Relaxed structures from a DFT study of Hf(MeCp)2Me(OMe) adsorbed on TiN(111), with a full layer of O in the places of the next N

They can include metastable forms and reference structures, such as a clean host or a free molecule. Learned potentials proposed many of the starting structures, and made any amorphous part.

A slab (C14H20HfN57O39Ti76), relaxed in r2SCAN+rVV10 with the first 76 atoms held:
207
Lattice="13.0203 0 0 -6.5102 11.2759 0 0 0 33" pbc="T T F"
O 1.713 0.198 5
O 6.853 0.791 5
O 11.992 1.385 5
O 4.112 1.978 5
O 9.251 2.572 5
O 1.371 3.165 5
O 6.51 3.759 5
O -1.371 4.352 5
O 3.769 4.946 5
O 8.909 5.539 5
O 1.028 6.133 5
O 6.168 6.726 5
O -1.713 7.319 5
O 3.426 7.913 5
O -4.454 8.506 5
O 0.685 9.1 5
O 5.825 9.693 5
O -2.056 10.287 5
O 3.084 10.88 5
Ti 3.426 0.396 5.95
Ti 8.566 0.989 5.95
Ti 0.685 1.583 5.95
Ti 5.825 2.176 5.95
Ti 10.964 2.769 5.95
Ti 3.084 3.363 5.95
Ti 8.223 3.957 5.95
Ti 0.343 4.55 5.95
Ti 5.482 5.143 5.95
Ti -2.398 5.737 5.95
Ti 2.741 6.33 5.95
Ti 7.881 6.924 5.95
Ti 0 7.517 5.95
Ti 5.14 8.111 5.95
Ti -2.741 8.704 5.95
Ti 2.398 9.298 5.95
Ti -5.482 9.891 5.95
Ti -0.343 10.485 5.95
Ti 4.797 11.078 5.95
N 0 0 7.17
N 5.14 0.594 7.17
N 10.279 1.187 7.17
N 2.398 1.78 7.17
N 7.538 2.374 7.17
N -0.343 2.967 7.17
N 4.797 3.561 7.17
N 9.937 4.154 7.17
N 2.056 4.748 7.17
N 7.195 5.341 7.17
N -0.685 5.935 7.17
N 4.454 6.528 7.17
N -3.426 7.122 7.17
N 1.713 7.715 7.17
N 6.853 8.309 7.17
N -1.028 8.902 7.17
N 4.112 9.495 7.17
N -3.769 10.089 7.17
N 1.371 10.682 7.17
Ti 1.713 0.198 8.389
Ti 6.853 0.791 8.389
Ti 11.992 1.385 8.389
Ti 4.112 1.978 8.389
Ti 9.251 2.572 8.389
Ti 1.371 3.165 8.389
Ti 6.51 3.759 8.389
Ti -1.371 4.352 8.389
Ti 3.769 4.946 8.389
Ti 8.909 5.539 8.389
Ti 1.028 6.133 8.389
Ti 6.168 6.726 8.389
Ti -1.713 7.319 8.389
Ti 3.426 7.913 8.389
Ti -4.454 8.506 8.389
Ti 0.685 9.1 8.389
Ti 5.825 9.693 8.389
Ti -2.056 10.287 8.389
Ti 3.084 10.88 8.389
N 3.417 0.399 9.61
N 8.549 0.986 9.597
N 0.686 1.582 9.607
N 5.823 2.177 9.607
N 10.973 2.769 9.611
N 3.08 3.355 9.613
N 8.228 3.955 9.612
N 0.344 4.54 9.61
N 5.478 5.139 9.611
N -2.398 5.735 9.608
N 2.748 6.347 9.598
N 7.88 6.928 9.611
N -0.001 7.51 9.611
N 5.141 8.11 9.606
N -2.729 8.689 9.598
N 2.407 9.298 9.611
N -5.486 9.898 9.612
N -0.347 10.49 9.612
N 4.806 11.084 9.609
Ti 5.11 0.604 10.822
Ti 10.239 1.184 10.781
Ti 7.53 2.371 10.815
Ti 4.784 3.549 10.832
Ti 9.951 4.149 10.829
Ti 2.073 4.785 10.783
Ti 7.195 5.341 10.795
Ti -0.678 5.906 10.82
Ti 4.459 6.536 10.818
Ti -3.42 7.113 10.819
Ti 1.71 7.721 10.817
Ti 6.849 8.325 10.83
Ti -1.018 8.902 10.814
Ti 4.138 9.514 10.819
Ti -3.744 10.053 10.78
Ti 1.369 10.673 10.814
Ti 0.015 0.04 10.873
Ti 2.357 1.774 10.873
Ti -0.314 2.933 10.873
N 1.746 0.156 12.013
N 11.943 1.379 12.012
N 1.393 3.212 12.016
N 6.845 0.79 12.059
N 4.118 1.976 12.055
N 9.247 2.56 12.051
N 6.509 3.759 12.06
N -1.373 4.356 12.054
N 3.763 4.953 12.055
N 8.909 5.535 12.061
N 1.039 6.131 12.055
N 6.171 6.725 12.06
N -1.709 7.311 12.06
N 3.432 7.918 12.06
N -4.443 8.506 12.051
N 0.685 9.098 12.062
N 5.823 9.687 12.051
N -2.059 10.274 12.053
N 3.077 10.887 12.05
Ti 3.395 0.393 13.213
Ti 10.991 2.737 13.205
Ti 3.049 3.351 13.21
Ti 0.364 4.518 13.212
Ti -5.47 9.917 13.196
Ti 4.816 11.107 13.201
Ti 8.604 0.996 13.33
Ti 5.795 2.167 13.344
Ti 8.232 3.958 13.291
Ti 5.483 5.135 13.3
Ti -2.375 5.71 13.341
Ti 2.733 6.289 13.33
Ti 7.875 6.924 13.297
Ti -0.003 7.509 13.297
Ti 5.152 8.137 13.329
Ti -2.762 8.729 13.331
Ti 2.408 9.287 13.294
Ti -0.336 10.487 13.297
O 5.142 0.588 14.227
O 10.285 1.183 14.239
O 7.533 2.365 14.226
O 4.801 3.561 14.225
O 9.936 4.15 14.226
O 7.195 5.34 14.231
O -0.684 5.933 14.229
O 4.455 6.535 14.231
O -3.419 7.119 14.227
O 1.718 7.711 14.23
O 6.855 8.308 14.229
O -1.033 8.899 14.229
O 4.111 9.496 14.234
O -3.773 10.092 14.242
O 1.376 10.686 14.229
O 2.053 4.737 14.252
O 2.421 1.776 14.373
O -0.357 2.973 14.369
O 6.499 11.254 14.388
Ti 0.687 1.574 14.866
H -5.033 9.937 16.075
H 1.518 3.522 16.306
H 4.12 10.676 16.26
H 10.794 2.074 16.498
O 0.697 1.657 16.799
H 3.295 0.55 16.94
C -5.226 9.896 17.135
C 1.064 3.014 17.163
H 5.959 8.656 17.246
C 4.146 11.235 17.185
C 10.744 1.37 17.317
H 0.173 3.564 17.467
C 6.73 9.213 17.758
H -2.31 10.596 17.8
C -3.165 11.274 17.88
H 1.79 2.977 17.973
C -4.415 10.497 18.131
Hf -0.182 0.325 18.233
C 4.051 10.692 18.49
H 3.554 0.7 18.689
C 10.717 1.703 18.689
H -1.854 3.808 18.653
H 3.956 9.645 18.731
C 6.867 9.393 19.158
C 10.633 3.078 19.262
H 9.588 3.398 19.296
C 10.629 0.483 19.414
C -4.994 10.177 19.383
H 0.118 2.595 19.906
H 6.214 8.994 19.921
C 0.515 1.577 19.959
H 1.608 1.648 19.983
H 11.025 3.119 20.278
H -4.621 10.49 20.346
H 10.593 0.398 20.49
H 0.209 1.173 20.931

A slab (C14H20HfN57O39Ti76), relaxed in r2SCAN+rVV10 with the first 76 atoms held:
207
Lattice="13.0203 0 0 -6.5102 11.2759 0 0 0 33" pbc="T T F"
O 1.713 0.198 5
O 6.853 0.791 5
O 11.992 1.385 5
O 4.112 1.978 5
O 9.251 2.572 5
O 1.371 3.165 5
O 6.51 3.759 5
O -1.371 4.352 5
O 3.769 4.946 5
O 8.909 5.539 5
O 1.028 6.133 5
O 6.168 6.726 5
O -1.713 7.319 5
O 3.426 7.913 5
O -4.454 8.506 5
O 0.685 9.1 5
O 5.825 9.693 5
O -2.056 10.287 5
O 3.084 10.88 5
Ti 3.426 0.396 5.95
Ti 8.566 0.989 5.95
Ti 0.685 1.583 5.95
Ti 5.825 2.176 5.95
Ti 10.964 2.769 5.95
Ti 3.084 3.363 5.95
Ti 8.223 3.957 5.95
Ti 0.343 4.55 5.95
Ti 5.482 5.143 5.95
Ti -2.398 5.737 5.95
Ti 2.741 6.33 5.95
Ti 7.881 6.924 5.95
Ti 0 7.517 5.95
Ti 5.14 8.111 5.95
Ti -2.741 8.704 5.95
Ti 2.398 9.298 5.95
Ti -5.482 9.891 5.95
Ti -0.343 10.485 5.95
Ti 4.797 11.078 5.95
N 0 0 7.17
N 5.14 0.594 7.17
N 10.279 1.187 7.17
N 2.398 1.78 7.17
N 7.538 2.374 7.17
N -0.343 2.967 7.17
N 4.797 3.561 7.17
N 9.937 4.154 7.17
N 2.056 4.748 7.17
N 7.195 5.341 7.17
N -0.685 5.935 7.17
N 4.454 6.528 7.17
N -3.426 7.122 7.17
N 1.713 7.715 7.17
N 6.853 8.309 7.17
N -1.028 8.902 7.17
N 4.112 9.495 7.17
N -3.769 10.089 7.17
N 1.371 10.682 7.17
Ti 1.713 0.198 8.389
Ti 6.853 0.791 8.389
Ti 11.992 1.385 8.389
Ti 4.112 1.978 8.389
Ti 9.251 2.572 8.389
Ti 1.371 3.165 8.389
Ti 6.51 3.759 8.389
Ti -1.371 4.352 8.389
Ti 3.769 4.946 8.389
Ti 8.909 5.539 8.389
Ti 1.028 6.133 8.389
Ti 6.168 6.726 8.389
Ti -1.713 7.319 8.389
Ti 3.426 7.913 8.389
Ti -4.454 8.506 8.389
Ti 0.685 9.1 8.389
Ti 5.825 9.693 8.389
Ti -2.056 10.287 8.389
Ti 3.084 10.88 8.389
N 3.435 0.395 9.61
N 8.562 0.98 9.612
N 0.69 1.58 9.611
N 5.827 2.165 9.608
N 10.961 2.765 9.612
N 3.084 3.361 9.607
N 8.231 3.973 9.598
N 0.341 4.555 9.612
N 5.48 5.137 9.61
N -2.396 5.737 9.607
N 2.753 6.316 9.598
N 7.889 6.925 9.611
N -0.003 7.524 9.613
N 5.135 8.117 9.613
N -2.732 8.71 9.609
N 2.389 9.301 9.611
N -5.5 9.888 9.597
N -0.342 10.484 9.608
N 4.795 11.078 9.607
Ti 10.265 1.174 10.833
Ti 2.413 1.776 10.829
Ti 7.557 2.41 10.78
Ti -0.34 2.966 10.796
Ti 4.805 3.531 10.815
Ti 9.942 4.163 10.815
Ti 2.062 4.74 10.819
Ti 7.19 5.348 10.813
Ti -0.688 5.95 10.831
Ti 4.463 6.528 10.816
Ti -3.401 7.14 10.821
Ti 1.739 7.678 10.783
Ti 6.851 8.301 10.814
Ti 4.081 9.506 10.824
Ti -3.81 10.086 10.781
Ti 6.502 11.274 10.817
Ti 5.166 0.558 10.874
Ti -1.012 8.942 10.874
Ti 1.329 10.675 10.873
N 6.876 0.837 12.014
N 4.111 1.981 12.048
N 6.521 3.759 12.049
N 0.719 9.054 12.013
N -2.106 10.28 12.012
N 1.71 0.187 12.051
N 11.991 1.385 12.061
N 9.246 2.579 12.053
N 1.37 3.161 12.06
N -1.368 4.351 12.061
N 3.773 4.94 12.057
N 8.914 5.544 12.059
N 1.04 6.134 12.056
N 6.168 6.726 12.062
N -1.714 7.314 12.055
N 3.422 7.902 12.057
N -4.462 8.514 12.052
N 5.816 9.693 12.061
N 3.089 10.879 12.058
Ti 3.45 0.366 13.2
Ti 8.529 0.976 13.214
Ti 5.843 2.148 13.202
Ti 0.011 7.549 13.211
Ti -2.721 8.736 13.204
Ti 2.363 9.299 13.216
Ti 0.697 1.585 13.296
Ti 10.967 2.761 13.299
Ti 3.105 3.337 13.315
Ti 8.218 3.921 13.322
Ti 0.343 4.549 13.296
Ti 5.476 5.136 13.293
Ti -2.384 5.766 13.342
Ti 2.715 6.358 13.337
Ti 7.889 6.915 13.298
Ti 5.143 8.115 13.296
Ti -5.444 9.895 13.327
Ti 4.769 11.069 13.346
O 10.282 1.188 14.224
O 2.402 1.777 14.231
O 7.534 2.369 14.24
O -0.342 2.965 14.231
O 4.804 3.557 14.222
O 9.936 4.161 14.226
O 2.068 4.743 14.231
O 7.197 5.335 14.229
O -0.683 5.93 14.226
O 4.451 6.521 14.232
O -3.429 7.12 14.226
O 6.857 8.311 14.231
O 4.112 9.491 14.228
O -3.763 10.089 14.243
O 6.507 11.268 14.228
O 1.707 7.721 14.253
O 5.124 0.614 14.393
O -1.034 8.894 14.363
O 1.375 10.687 14.379
Ti -0.355 10.492 14.892
H 2.933 0.142 16.155
H 6.648 2.262 16.22
H 0.884 8.824 16.283
H 3.897 3.327 16.523
H -2.42 8.701 16.454
O -0.379 10.412 16.826
H -4.08 8.39 16.884
H 4.882 4.678 17.023
C 3.018 0.02 17.225
C 0.467 9.285 17.186
C 6.487 2.229 17.29
C -3.12 8.717 17.291
C 4.399 3.767 17.384
H -0.129 8.542 17.712
H 1.289 9.635 17.809
C -3.255 10.07 17.907
H 8.245 1.063 18.004
H 2.622 2.073 17.964
C 5.424 2.859 17.98
H -2.798 7.979 18.027
H 3.651 4.057 18.124
C 2.849 1.043 18.183
C 7.345 1.614 18.235
Hf 5.216 0.352 18.356
C -3.251 10.363 19.29
C 5.616 2.59 19.364
C 3.019 0.473 19.466
C 6.811 1.845 19.522
H -0.745 9.306 19.9
C -0.437 10.352 19.999
H 0.656 10.381 20.018
H -3.09 9.646 20.079
H 4.974 2.94 20.16
H 2.957 0.993 20.411
H 7.225 1.503 20.456
H -0.777 10.676 20.99

A slab (C14H20HfN57O39Ti76), relaxed in r2SCAN+rVV10 with the first 76 atoms held:
207
Lattice="13.0203 0 0 -6.5102 11.2759 0 0 0 33" pbc="T T F"
O 1.713 0.198 5
O 6.853 0.791 5
O 11.992 1.385 5
O 4.112 1.978 5
O 9.251 2.572 5
O 1.371 3.165 5
O 6.51 3.759 5
O -1.371 4.352 5
O 3.769 4.946 5
O 8.909 5.539 5
O 1.028 6.133 5
O 6.168 6.726 5
O -1.713 7.319 5
O 3.426 7.913 5
O -4.454 8.506 5
O 0.685 9.1 5
O 5.825 9.693 5
O -2.056 10.287 5
O 3.084 10.88 5
Ti 3.426 0.396 5.95
Ti 8.566 0.989 5.95
Ti 0.685 1.583 5.95
Ti 5.825 2.176 5.95
Ti 10.964 2.769 5.95
Ti 3.084 3.363 5.95
Ti 8.223 3.957 5.95
Ti 0.343 4.55 5.95
Ti 5.482 5.143 5.95
Ti -2.398 5.737 5.95
Ti 2.741 6.33 5.95
Ti 7.881 6.924 5.95
Ti 0 7.517 5.95
Ti 5.14 8.111 5.95
Ti -2.741 8.704 5.95
Ti 2.398 9.298 5.95
Ti -5.482 9.891 5.95
Ti -0.343 10.485 5.95
Ti 4.797 11.078 5.95
N 0 0 7.17
N 5.14 0.594 7.17
N 10.279 1.187 7.17
N 2.398 1.78 7.17
N 7.538 2.374 7.17
N -0.343 2.967 7.17
N 4.797 3.561 7.17
N 9.937 4.154 7.17
N 2.056 4.748 7.17
N 7.195 5.341 7.17
N -0.685 5.935 7.17
N 4.454 6.528 7.17
N -3.426 7.122 7.17
N 1.713 7.715 7.17
N 6.853 8.309 7.17
N -1.028 8.902 7.17
N 4.112 9.495 7.17
N -3.769 10.089 7.17
N 1.371 10.682 7.17
Ti 1.713 0.198 8.389
Ti 6.853 0.791 8.389
Ti 11.992 1.385 8.389
Ti 4.112 1.978 8.389
Ti 9.251 2.572 8.389
Ti 1.371 3.165 8.389
Ti 6.51 3.759 8.389
Ti -1.371 4.352 8.389
Ti 3.769 4.946 8.389
Ti 8.909 5.539 8.389
Ti 1.028 6.133 8.389
Ti 6.168 6.726 8.389
Ti -1.713 7.319 8.389
Ti 3.426 7.913 8.389
Ti -4.454 8.506 8.389
Ti 0.685 9.1 8.389
Ti 5.825 9.693 8.389
Ti -2.056 10.287 8.389
Ti 3.084 10.88 8.389
N 3.426 0.395 9.607
N 8.566 0.988 9.607
N 0.686 1.581 9.607
N 5.825 2.175 9.607
N 10.965 2.769 9.607
N 3.084 3.362 9.607
N 8.223 3.956 9.608
N 0.343 4.549 9.608
N 5.482 5.142 9.606
N -2.398 5.736 9.607
N 2.741 6.329 9.607
N 7.881 6.923 9.606
N 0 7.517 9.608
N 5.139 8.11 9.606
N -2.741 8.703 9.607
N 2.398 9.296 9.607
N -5.482 9.89 9.605
N -0.343 10.484 9.607
N 4.797 11.078 9.606
Ti 5.139 0.592 10.816
Ti 10.279 1.187 10.812
Ti 2.398 1.78 10.815
Ti 7.537 2.373 10.813
Ti -0.341 2.965 10.813
Ti 4.797 3.559 10.815
Ti 9.937 4.152 10.814
Ti 2.056 4.747 10.816
Ti 7.194 5.341 10.813
Ti -0.685 5.934 10.813
Ti 4.455 6.526 10.812
Ti -3.426 7.119 10.813
Ti 1.714 7.713 10.815
Ti 6.853 8.307 10.812
Ti -1.029 8.902 10.813
Ti 4.111 9.495 10.812
Ti -3.769 10.088 10.813
Ti 1.371 10.68 10.814
Ti -6.51 11.273 10.814
N 1.714 0.197 12.055
N 6.853 0.79 12.057
N 11.993 1.385 12.054
N 4.113 1.977 12.057
N 9.252 2.571 12.056
N 1.371 3.163 12.057
N 6.511 3.756 12.057
N -1.37 4.351 12.057
N 3.769 4.944 12.057
N 8.91 5.536 12.056
N 1.029 6.13 12.058
N 6.169 6.722 12.052
N -1.711 7.316 12.056
N 3.424 7.91 12.054
N -4.454 8.504 12.053
N 0.686 9.098 12.057
N 5.825 9.692 12.05
N -2.055 10.284 12.056
N 3.083 10.877 12.054
Ti 3.43 0.39 13.291
Ti 8.57 0.986 13.294
Ti 0.69 1.577 13.299
Ti 5.827 2.172 13.302
Ti 10.968 2.764 13.301
Ti 3.088 3.356 13.298
Ti 8.225 3.953 13.298
Ti 0.349 4.545 13.297
Ti 5.485 5.14 13.294
Ti -2.395 5.735 13.306
Ti 2.749 6.325 13.304
Ti 7.884 6.921 13.293
Ti 0.005 7.513 13.299
Ti 5.146 8.107 13.275
Ti -2.735 8.702 13.291
Ti 2.405 9.294 13.303
Ti -5.482 9.887 13.288
Ti -0.34 10.48 13.3
Ti 4.8 11.072 13.285
O 5.14 0.59 14.228
O 10.279 1.187 14.221
O 2.397 1.776 14.229
O 7.539 2.371 14.226
O -0.343 2.962 14.227
O 4.798 3.559 14.227
O 9.938 4.152 14.224
O 2.057 4.746 14.227
O 7.194 5.341 14.227
O -0.686 5.931 14.225
O 4.458 6.528 14.231
O -3.426 7.119 14.22
O 1.716 7.713 14.226
O 6.852 8.305 14.226
O -1.028 8.899 14.226
O 4.112 9.491 14.222
O -3.772 10.083 14.229
O 1.373 10.679 14.227
O 6.508 11.27 14.224
H -4.465 8.757 16.181
H 4.622 8.249 16.419
H 4.93 11.123 16.382
H 1.896 0.063 16.472
H 6.847 6.715 16.562
H 3.203 11.113 16.73
H 0.527 1.146 16.786
C -4.596 8.194 17.092
C 4.196 11.068 17.187
C 1.266 0.489 17.263
C 7.517 7.133 17.299
C 4.564 8.511 17.465
H -2.776 10.144 17.659
H 10.831 0.674 17.816
H 1.896 1.101 17.917
C 4.354 9.816 17.979
O -5.875 10.766 17.995
C -3.896 8.438 18.301
H 4.705 6.53 18.48
C -2.827 9.457 18.504
C 7.649 6.711 18.648
C 4.594 7.601 18.555
H -1.849 8.977 18.6
Hf 6.683 9.034 18.689
H 7.101 5.911 19.122
C 8.629 7.521 19.262
C 4.332 9.709 19.389
H -2.992 10.043 19.411
C 4.475 8.345 19.746
H 4.231 10.537 20.075
H -4.069 7.455 20.29
H 4.495 7.952 20.751
C 7.125 9.499 20.849
H -4.855 9.816 20.975
H 6.493 10.326 21.189
H 6.96 8.665 21.539

The free adsorbate (C14H20HfO), relaxed in r2SCAN+rVV10:
36
C14H20HfO
Hf -0.091 -0.318 0.072
C -2.125 0.625 -1.101
C -2.208 1.113 0.222
C -2.102 2.541 0.655
C -2.392 -0.01 1.068
C -2.425 -1.177 0.274
C -2.245 -0.783 -1.076
H -1.966 1.227 -1.984
H -2.475 2.665 1.671
H -2.685 3.19 -0.001
H -1.07 2.9 0.639
H -2.484 0.03 2.143
H -2.559 -2.186 0.63
H -2.233 -1.435 -1.936
C 1.248 -1.904 -1.334
C 2.157 -1.425 -0.357
C 3.357 -0.573 -0.606
C 1.711 -1.905 0.894
C 0.552 -2.695 0.693
C 0.272 -2.702 -0.689
H 1.3 -1.695 -2.394
H 4.231 -1.19 -0.83
H 3.595 0.038 0.265
H 3.191 0.098 -1.448
H 2.176 -1.699 1.845
H -0.02 -3.189 1.464
H -0.55 -3.21 -1.168
C 0.347 0.398 2.167
H 1.418 0.604 2.266
H -0.182 1.328 2.397
H 0.087 -0.322 2.95
C 0.833 2.368 -1.5
O 0.777 1.161 -0.817
H 1.321 3.131 -0.884
H -0.168 2.737 -1.762
H 1.408 2.265 -2.428

A slab (C14H20HfN57O39Ti76), relaxed in rev-vdW-DF2 with the first 76 atoms held:
207
Lattice="13.0385 0 0 -6.5193 11.2917 0 0 0 33.0462" pbc="T T F"
O 1.715 0.198 5.007
O 6.863 0.792 5.007
O 12.009 1.387 5.007
O 4.118 1.981 5.007
O 9.264 2.576 5.007
O 1.373 3.169 5.007
O 6.519 3.764 5.007
O -1.373 4.358 5.007
O 3.774 4.953 5.007
O 8.921 5.547 5.007
O 1.029 6.142 5.007
O 6.177 6.735 5.007
O -1.715 7.329 5.007
O 3.431 7.924 5.007
O -4.46 8.518 5.007
O 0.686 9.113 5.007
O 5.833 9.707 5.007
O -2.059 10.301 5.007
O 3.088 10.895 5.007
Ti 3.431 0.397 5.958
Ti 8.578 0.99 5.958
Ti 0.686 1.585 5.958
Ti 5.833 2.179 5.958
Ti 10.979 2.773 5.958
Ti 3.088 3.368 5.958
Ti 8.234 3.962 5.958
Ti 0.344 4.556 5.958
Ti 5.49 5.15 5.958
Ti -2.401 5.745 5.958
Ti 2.745 6.339 5.958
Ti 7.892 6.934 5.958
Ti 0 7.527 5.958
Ti 5.147 8.122 5.958
Ti -2.745 8.716 5.958
Ti 2.401 9.311 5.958
Ti -5.49 9.905 5.958
Ti -0.344 10.5 5.958
Ti 4.804 11.094 5.958
N 0 0 7.18
N 5.147 0.595 7.18
N 10.293 1.189 7.18
N 2.401 1.782 7.18
N 7.549 2.377 7.18
N -0.344 2.971 7.18
N 4.804 3.566 7.18
N 9.951 4.16 7.18
N 2.059 4.755 7.18
N 7.205 5.348 7.18
N -0.686 5.943 7.18
N 4.46 6.537 7.18
N -3.431 7.132 7.18
N 1.715 7.726 7.18
N 6.863 8.321 7.18
N -1.029 8.915 7.18
N 4.118 9.508 7.18
N -3.774 10.103 7.18
N 1.373 10.697 7.18
Ti 1.715 0.198 8.401
Ti 6.863 0.792 8.401
Ti 12.009 1.387 8.401
Ti 4.118 1.981 8.401
Ti 9.264 2.576 8.401
Ti 1.373 3.169 8.401
Ti 6.519 3.764 8.401
Ti -1.373 4.358 8.401
Ti 3.774 4.953 8.401
Ti 8.921 5.547 8.401
Ti 1.029 6.142 8.401
Ti 6.177 6.735 8.401
Ti -1.715 7.329 8.401
Ti 3.431 7.924 8.401
Ti -4.46 8.518 8.401
Ti 0.686 9.113 8.401
Ti 5.833 9.707 8.401
Ti -2.059 10.301 8.401
Ti 3.088 10.895 8.401
N 3.423 0.4 9.622
N 8.561 0.987 9.61
N 0.687 1.584 9.621
N 5.832 2.18 9.62
N 10.988 2.773 9.623
N 3.084 3.361 9.625
N 8.239 3.961 9.624
N 0.344 4.547 9.622
N 5.487 5.147 9.624
N -2.401 5.743 9.621
N 2.752 6.356 9.611
N 7.89 6.938 9.624
N -0.001 7.522 9.625
N 5.148 8.122 9.62
N -2.733 8.702 9.611
N 2.409 9.311 9.624
N -5.494 9.912 9.624
N -0.347 10.504 9.625
N 4.812 11.099 9.621
Ti 5.121 0.603 10.836
Ti 10.255 1.185 10.798
Ti 7.541 2.376 10.832
Ti 4.792 3.556 10.845
Ti 9.963 4.156 10.842
Ti 2.075 4.791 10.799
Ti 7.205 5.349 10.814
Ti -0.68 5.918 10.836
Ti 4.464 6.545 10.836
Ti -3.426 7.124 10.836
Ti 1.712 7.731 10.833
Ti 6.859 8.334 10.843
Ti -1.022 8.915 10.831
Ti 4.139 9.526 10.835
Ti -3.751 10.069 10.796
Ti 1.371 10.69 10.83
Ti 0.014 0.037 10.884
Ti 2.363 1.777 10.883
Ti -0.317 2.94 10.884
N 1.744 0.161 12.029
N 11.964 1.381 12.03
N 1.393 3.213 12.032
N 6.855 0.792 12.075
N 4.123 1.979 12.069
N 9.261 2.566 12.065
N 6.517 3.764 12.075
N -1.374 4.362 12.068
N 3.769 4.959 12.069
N 8.922 5.544 12.076
N 1.039 6.141 12.07
N 6.178 6.735 12.076
N -1.712 7.323 12.076
N 3.435 7.928 12.076
N -4.451 8.519 12.065
N 0.686 9.112 12.077
N 5.83 9.702 12.066
N -2.062 10.29 12.067
N 3.082 10.901 12.066
Ti 3.399 0.39 13.228
Ti 11.003 2.742 13.221
Ti 3.053 3.361 13.226
Ti 0.366 4.527 13.23
Ti -5.474 9.932 13.212
Ti 4.818 11.124 13.222
Ti 8.61 0.996 13.34
Ti 8.244 3.964 13.311
Ti 5.49 5.142 13.317
Ti 2.737 6.304 13.344
Ti 7.884 6.935 13.313
Ti -0.004 7.519 13.317
Ti 5.159 8.148 13.345
Ti -2.765 8.739 13.344
Ti 2.414 9.302 13.314
Ti -0.338 10.504 13.317
Ti 5.803 2.171 13.359
Ti -2.381 5.719 13.356
O 5.146 0.59 14.254
O 10.3 1.187 14.262
O 7.544 2.37 14.253
O 4.805 3.566 14.253
O 9.951 4.154 14.254
O 2.056 4.742 14.277
O 7.206 5.348 14.258
O -0.685 5.941 14.256
O 4.461 6.544 14.258
O -3.425 7.13 14.255
O 1.719 7.723 14.259
O 6.865 8.323 14.256
O -1.034 8.913 14.257
O 4.119 9.512 14.264
O -3.781 10.108 14.268
O 1.376 10.7 14.257
O 2.423 1.779 14.392
O -0.356 2.979 14.396
O 6.509 11.275 14.414
Ti 0.691 1.579 14.911
H -5.207 9.81 16.114
H 10.825 1.927 16.418
H 1.58 3.538 16.365
H 4.083 10.539 16.521
H 3.28 0.408 16.801
O 0.748 1.662 16.856
C -5.322 9.828 17.194
C 10.795 1.331 17.328
C 1.256 2.971 17.254
C 4.155 11.206 17.379
H 5.849 8.645 17.484
H -2.334 10.426 17.617
H 0.463 3.535 17.762
C -3.152 11.152 17.75
H 2.118 2.833 17.919
C 6.674 9.204 17.92
C -4.421 10.442 18.109
H -1.8 3.924 18.243
Hf -0.136 0.344 18.316
H 3.675 0.565 18.537
C 10.825 1.842 18.648
C 4.094 10.837 18.753
C 10.795 3.29 19.025
H 9.75 3.62 19.143
H 3.977 9.827 19.136
C 6.912 9.441 19.303
C -4.927 10.196 19.414
C 10.732 0.726 19.531
H 1.702 1.649 20.04
H -1.73 3.486 19.976
C 0.603 1.545 20.076
H 0.172 2.558 20.101
H 6.297 9.094 20.131
H -4.47 10.53 20.341
H 10.729 0.782 20.618
H 0.368 1.077 21.047
